Relaxed structures from a DFT study of these cases:
- Mg on In's site with added H near the interface of amorphous Al2O3 on bixbyite In2O3(001)
- Mg on In's site near the interface of amorphous Al2O3 on bixbyite In2O3(001)

They can include metastable forms and reference structures, such as a clean host or a free molecule. Learned potentials proposed many of the starting structures, and made any amorphous part.

A periodic cell (Al44HIn47MgO138), relaxed in HSE06:
231
Lattice="10.1571 0 0 0 10.1571 0 0 0 26.5713" pbc="T T T"
O 6.443 4 0.171
O 1.945 4.492 0.263
O 3.87 9.493 0.362
In 2.676 7.787 0.96
In 7.868 2.695 1.126
In 0.086 4.952 1.097
In 0.21 9.848 1.083
In 7.615 7.765 1.155
In 5.289 0.58 1.256
In 2.711 2.794 1.252
In 5.357 5.443 1.277
O 9.309 1.251 2.105
O 1.196 6.439 2.143
O 6.314 9.101 2.135
O 4.191 4.053 2.243
O 4.007 6.802 2.332
O 1.714 9.179 2.418
O 8.735 4.14 2.485
O 6.797 6.353 2.53
O 9.076 8.675 2.477
O 3.662 1.349 2.557
O 6.494 1.738 2.633
O 1.366 3.641 2.687
In 7.823 0.134 3.337
In 2.652 5.253 3.325
In 9.975 2.682 3.695
In 0.482 7.768 3.656
In 5.52 7.775 3.676
In 4.912 2.69 3.775
In 2.662 0.164 4.003
In 7.79 5.233 4.068
O 1.347 1.708 4.84
O 6.439 3.692 4.834
O 9.105 6.818 4.801
O 4.003 8.735 4.762
O 8.744 1.282 4.874
O 3.657 4.147 4.913
O 1.728 6.373 4.879
O 6.788 9.198 4.858
O 6.318 6.447 5.236
O 1.251 9.122 5.212
O 4.094 1.344 5.281
O 9.2 4.045 5.259
In 0.155 0.506 6.238
In 2.681 2.716 6.234
In 7.776 2.711 6.239
In 0.156 5.6 6.224
In 2.668 7.787 6.225
In 7.755 7.787 6.215
In 5.224 9.976 6.214
In 5.218 4.913 6.25
O 6.336 1.373 7.179
O 1.265 4.062 7.19
O 4.091 6.449 7.201
O 9.182 9.124 7.184
O 8.729 6.368 7.545
O 3.64 9.217 7.548
O 1.71 1.302 7.595
O 9.116 1.74 7.64
O 6.795 4.136 7.57
O 1.331 6.829 7.646
O 6.405 8.761 7.622
O 4.024 3.677 7.67
In 7.754 0.175 8.385
In 2.669 5.249 8.441
In 0.49 2.745 8.776
In 5.561 2.721 8.775
In 4.857 7.806 8.754
In 9.941 7.776 8.783
In 2.668 0.178 9.109
In 7.8 5.253 9.103
O 6.405 6.838 9.843
O 6.771 1.28 9.922
O 4.005 1.748 9.934
O 9.125 3.684 9.886
O 1.318 8.776 9.888
O 8.725 9.259 9.938
O 1.699 4.155 9.97
O 3.632 6.402 9.955
O 6.374 4.08 10.315
O 9.184 6.445 10.339
O 4.069 9.162 10.322
O 1.24 1.374 10.357
In 7.805 2.679 11.202
Mg 0.207 4.937 11.213
In 5.172 0.545 11.32
In 2.636 2.728 11.32
In 5.224 5.623 11.265
In 2.655 7.81 11.292
In 7.734 7.824 11.252
In 0.12 10.027 11.299
H 8.061 5.085 11.995
O 4.107 4.052 12.153
O 6.287 9.157 12.227
O 1.223 6.434 12.309
O 9.178 1.472 12.414
O 8.62 4.426 12.447
O 6.434 1.843 12.608
O 6.823 6.362 12.595
O 9.085 8.836 12.636
O 1.279 3.672 12.718
O 4.029 6.878 12.68
O 1.671 9.209 12.653
O 3.616 1.321 12.841
In 7.655 0.161 13.434
In 2.684 5.268 13.352
In 0.386 7.74 13.742
In 4.914 2.749 13.823
In 5.516 7.753 13.907
In 10.103 2.674 13.951
In 2.589 0.035 14.264
In 7.855 5.355 14.258
O 3.815 4.255 14.785
O 8.916 7.024 14.866
O 6.975 8.966 14.877
O 4.18 9.048 14.982
O 1.099 1.352 15.096
O 6.728 3.58 15.091
O 8.699 1.129 15.21
O 5.814 1.249 15.178
O 9.375 4.167 15.239
O 2.105 6.242 15.24
O 6.085 6.147 15.261
O 1.104 8.857 15.429
Al 7.259 2 15.783
Al 8.001 8.102 15.954
Al 0.01 0.139 16.1
Al 4.804 0.135 16.076
O 3.371 1.151 16.273
Al 5.995 4.73 16.258
Al 3.034 4.91 16.258
O 1.592 3.82 16.389
Al 1.64 7.277 16.644
Al 1.943 2.054 16.744
Al 0.06 4.749 16.682
O 9.143 9.062 16.934
O 4.609 4.074 17.112
O 0.086 6.471 17.176
O 7.456 4.869 17.375
O 7.075 7.601 17.356
O 0.654 1.047 17.535
O 7.295 2.054 17.55
O 2.83 6.096 17.62
O 5.593 9.887 17.574
O 1.452 8.467 18.019
O 9.756 3.91 18.273
Al 7.989 3.465 18.402
Al 7.601 6.312 18.392
Al 9.86 8.132 18.37
O 2.447 2.765 18.464
Al 4.165 3.189 18.56
Al 5.858 8.285 18.573
Al 6.508 0.805 18.718
O 4.141 7.976 18.953
Al 0.762 0.696 19.279
Al 1.085 3.586 19.331
Al 2.603 8.7 19.334
O 5.007 1.803 19.377
Al 3.333 6.197 19.379
O 6.218 6.584 19.387
O 8.905 6.945 19.448
O 6.815 9.4 19.6
O 9.741 9.531 19.611
O 6.935 3.904 19.714
O 4.283 4.556 19.652
O 2.46 0.249 19.761
O 7.713 1.439 20.039
O 0.296 2.193 20.154
O 1.864 4.889 20.213
O 2.122 7.323 20.304
Al 5.945 5.317 20.592
Al 8.236 9.831 20.66
Al 3.937 1.009 20.779
Al 6.494 2.567 20.916
O 4.294 6.257 21.209
Al 8.571 6.782 21.256
Al 3.703 4.24 21.414
O 3.105 2.477 21.505
Al 9.265 2.266 21.558
Al 1.671 6.16 21.633
O 5.538 1.231 21.738
O 7.313 5.676 21.728
O 5.457 3.947 21.782
O 7.901 8.371 21.798
O 3.746 9.502 21.78
O 9.183 0.537 22.013
O 10.06 6.119 21.996
O 7.762 2.948 22.105
Al 3.991 7.716 22.19
O 0.149 3.392 22.489
O 2.487 4.675 22.655
Al 1.827 2.864 22.805
O 1.503 0.98 22.947
O 2.408 7.349 22.864
Al 6.95 4.245 23.087
Al 2.947 0.004 23.209
Al 6.945 8.31 23.343
Al 0.015 0.091 23.407
Al 9.976 4.958 23.398
Al 5.736 1.203 23.483
O 5.229 7.739 23.48
O 0.125 8.588 23.963
O 6.908 10.037 23.982
O 4.117 0.932 24.13
O 6.168 2.744 24.172
O 8.446 4.699 24.161
O 6.139 5.399 24.175
O 7.96 7.412 24.442
Al 1.771 7.711 24.545
O 1.646 3.169 24.584
O 0.876 5.879 24.555
O 2.511 9.359 24.662
O 9.498 1.07 24.782
Al 4.838 6.355 24.898
Al 2.326 4.874 25.163
Al 7.507 5.837 25.247
O 4.106 4.591 25.28
Al 7.933 0.365 25.381
Al 9.463 7.802 25.407
O 3.146 6.818 25.465
Al 0.473 2.271 25.581
Al 5.266 3.279 25.584
Al 3.231 0.487 25.759
O 6.032 6.724 26.294
O 0.891 8.091 26.333
O 8.625 9.169 26.322
O 4.216 2.017 26.44
O 1.593 1.187 26.532
O 6.949 1.174 26.529
O 8.799 6.364 26.543
O 9.582 3.232 26.566
